Relaxed surfaces of Ca3P2O8 (R-3m)

Miller indices refer to the conventional cell with roughly a = 5.2 Å, c = 18.7 Å. A slab's termination, or an adsorbate's site, needn't be the most stable one. Unless it was free, the lattice is the bulk crystal's, which may come from another functional.

A (0001) slab (6 Ca, 16 O and 4 P atoms), relaxed in r2SCAN:
26
Lattice="5.2449 0 0 -2.6224 4.5422 0 0 0 26.0825" pbc="T T F"
Ca 0 0 7.685
O 2.622 0.07 8.01
O 1.371 2.236 8.01
O 3.873 2.236 8.01
P 2.622 1.514 8.545
O 0 0 9.782
Ca 0 3.028 9.85
O 2.622 1.514 10.082
P 0 0 11.311
O 0 1.461 11.801
O -1.357 3.812 11.801
O 1.357 3.812 11.801
Ca 2.622 1.514 12.333
Ca 0 3.028 13.75
O 1.265 0.73 14.282
O 3.98 0.73 14.282
O 2.622 3.081 14.282
P 0 0 14.771
O 0 3.028 16.001
Ca 2.622 1.514 16.233
O 0 0 16.301
P 0 3.028 17.537
O -1.251 2.306 18.073
O 1.251 2.306 18.073
O 0 4.473 18.073
Ca 0 0 18.398

A (01-18) slab (15 Ca, 40 O and 10 P atoms), relaxed in r2SCAN:
65
Lattice="5.2449 0 0 0 13.6129 0 0 0 25.8996" pbc="T T F"
O 1.305 5.577 7.599
O 3.94 5.577 7.599
O 0 8.508 7.889
Ca 2.622 3.654 7.982
O 0 3.618 8.346
P 0 5.173 8.287
Ca 2.622 7.116 8.741
O 0 10.76 9.145
P 0 9.19 9.221
O 1.353 1.378 9.492
O 3.892 1.378 9.492
O 0 5.716 9.736
Ca 2.622 10.701 9.909
O 1.271 8.751 10.039
O 3.974 8.751 10.039
Ca 0 13.04 9.952
O 2.622 4.151 10.085
P 2.622 0.935 10.22
O 2.622 12.969 10.208
Ca 0 3.083 10.627
O 2.622 6.477 11.115
P 2.622 4.953 11.386
Ca 0 6.832 11.642
O 2.622 1.421 11.671
O 1.277 10.981 11.775
O 3.968 10.981 11.775
O 0 0.101 12.025
O 1.371 4.536 12.189
O 3.874 4.536 12.189
Ca 2.622 8.772 12.394
P 0 10.613 12.559
O 0 9.083 12.795
Ca 2.622 12.548 12.95
O 0 2.4 13.105
P 0 0.869 13.34
Ca 2.622 2.711 13.505
O 1.371 6.946 13.711
O 3.874 6.946 13.711
O 0 11.381 13.875
O 1.277 0.502 14.125
O 3.968 0.502 14.125
O 2.622 10.061 14.228
Ca 0 4.65 14.257
P 2.622 6.529 14.514
O 2.622 5.006 14.785
Ca 0 8.399 15.272
P 2.622 10.547 15.679
O 2.622 12.126 15.691
O 2.622 7.331 15.815
O 1.271 2.731 15.861
O 3.974 2.731 15.861
Ca 0 12.056 15.948
Ca 2.622 0.782 15.99
O 0 5.767 16.163
O 1.353 10.105 16.408
O 3.892 10.105 16.408
P 0 2.293 16.679
O 0 0.722 16.754
Ca 2.622 4.367 17.158
P 0 6.31 17.613
O 0 7.865 17.553
Ca 2.622 7.829 17.918
O 0 2.975 18.01
O 1.305 5.905 18.301
O 3.94 5.905 18.301

A (11-23) slab (15 Ca, 40 O and 10 P atoms), relaxed in r2SCAN with the first 29 atoms held:
65
Lattice="6.9114 0 0 1.9901 8.8637 0 0 0 28.4516" pbc="T T F"
O 3.427 3.886 11.737
Ca 2.931 0.894 11.81
O 4.426 6.765 11.882
O 1.951 6.575 12.249
O 0.917 2.152 12.342
P 4.797 3.578 12.33
O 4.945 2.053 12.532
Ca 6.438 6.313 12.753
Ca 6.336 0.129 13.283
O 7.829 4.39 13.503
P 1.065 2.864 13.705
O 4.945 4.291 13.693
O 5.902 8.731 13.787
Ca 2.931 5.549 14.226
O 3.427 8.541 14.153
O 2.435 2.557 14.298
O 6.872 2.366 14.665
P 4.797 8.233 14.746
O 7.829 6.807 14.758
O 4.945 6.708 14.948
Ca 4.448 2.105 15.169
Ca 6.336 4.784 15.699
O 5.838 0.181 15.92
O 2.955 0.082 16.11
P 7.976 7.52 16.121
O 3.912 4.523 16.203
Ca 0.941 1.34 16.642
O 1.437 4.333 16.569
O 2.435 7.212 16.714
O 2.557 1.472 7.638
Ca 3.362 8.599 8.633
O 3.039 3.837 8.733
P 2.748 2.332 8.868
O 7.874 8.385 8.95
O 5.378 7.681 9.129
O 1.349 2.207 9.642
Ca 4.777 5.264 9.645
O 3.841 1.744 9.81
P 6.789 7.655 9.76
O 2.906 6.423 9.928
O 7.002 6.132 10.009
Ca 6.109 1.504 10.412
Ca 1.502 4.4 10.664
O 2.911 8.624 11.11
O 6.807 8.345 11.179
O 5.877 4.027 11.3
P 3.046 7.093 11.305
P 2.816 4.005 17.147
O 6.897 7.071 17.151
O 2.951 2.474 17.342
O 5.967 2.753 17.273
Ca 4.361 6.698 17.787
Ca 4.675 0.73 18.04
O 5.772 4.966 18.442
O 2.956 4.675 18.523
O 6.942 0.49 18.641
P 5.985 3.442 18.691
O 2.524 0.027 18.81
Ca 7.997 5.834 18.806
O 7.396 3.417 19.323
O 4.9 2.712 19.502
P 3.115 8.766 19.583
O 2.823 7.26 19.718
Ca 2.5 2.498 19.818
O 1.315 0.762 20.814

A (0001) slab (18 Ca, 48 O and 12 P atoms), relaxed in r2SCAN:
78
Lattice="9.0844 0 0 4.5422 7.8673 0 0 0 26.0825" pbc="T T F"
Ca 0.021 0.022 7.661
Ca 4.563 2.644 7.661
Ca 9.105 5.266 7.661
O 6.541 1.352 7.844
O 11.084 3.974 7.844
O 6.541 6.597 7.844
O 2.49 1.523 7.972
O 7.032 4.146 7.972
O 11.574 6.768 7.972
O 9.196 2.342 8.133
O 4.654 4.965 8.133
O 9.196 7.587 8.133
P 6.116 0.023 8.507
P 1.574 2.645 8.507
P 6.116 5.268 8.507
O 0.303 0.036 9.773
Ca 7.449 2.566 9.83
O 4.845 2.658 9.773
Ca 11.992 5.189 9.83
O 9.387 5.281 9.773
Ca 7.449 7.811 9.83
O 6.314 0.139 10.028
O 1.771 2.761 10.028
O 6.314 5.383 10.028
P 0.103 0.016 11.287
P 4.645 2.639 11.287
P 9.187 5.261 11.287
O 3.963 1.327 11.707
O 8.389 1.255 11.728
O 3.846 3.878 11.728
O 8.505 3.95 11.707
O 8.389 6.5 11.728
O 3.963 6.572 11.707
O 1.527 0.094 11.896
O 6.069 2.716 11.896
O 10.611 5.339 11.896
Ca 6.048 0.011 12.289
Ca 10.591 2.633 12.289
Ca 6.048 5.256 12.289
Ca 3.044 0.009 13.75
Ca 7.586 2.632 13.75
Ca 3.044 5.254 13.75
O 3.04 2.533 14.133
O 7.582 5.155 14.133
O 12.124 7.778 14.133
O 9.652 1.335 14.324
O 5.298 1.412 14.33
O 5.11 3.957 14.324
O 9.84 4.034 14.33
O 9.652 6.58 14.324
O 5.298 6.657 14.33
P 9.001 0.007 14.751
P 4.459 2.629 14.751
P 9.001 5.252 14.751
O 2.782 0.159 16.013
O 7.324 2.782 16.013
O 11.866 5.404 16.013
Ca 1.661 2.55 16.207
Ca 6.203 5.172 16.207
Ca 10.745 7.795 16.207
O 8.791 0.012 16.264
O 4.249 2.634 16.264
O 8.791 5.256 16.264
P 2.988 0.018 17.531
P 7.53 2.641 17.531
P 12.072 5.263 17.531
O 8.993 2.327 17.891
O 4.451 4.949 17.891
O 8.993 7.572 17.891
O 6.614 1.514 18.055
O 11.156 4.137 18.055
O 6.614 6.759 18.055
O 2.569 1.339 18.214
O 7.112 3.962 18.214
O 11.654 6.584 18.214
Ca 9.086 0.014 18.376
Ca 4.544 2.636 18.376
Ca 9.086 5.259 18.376
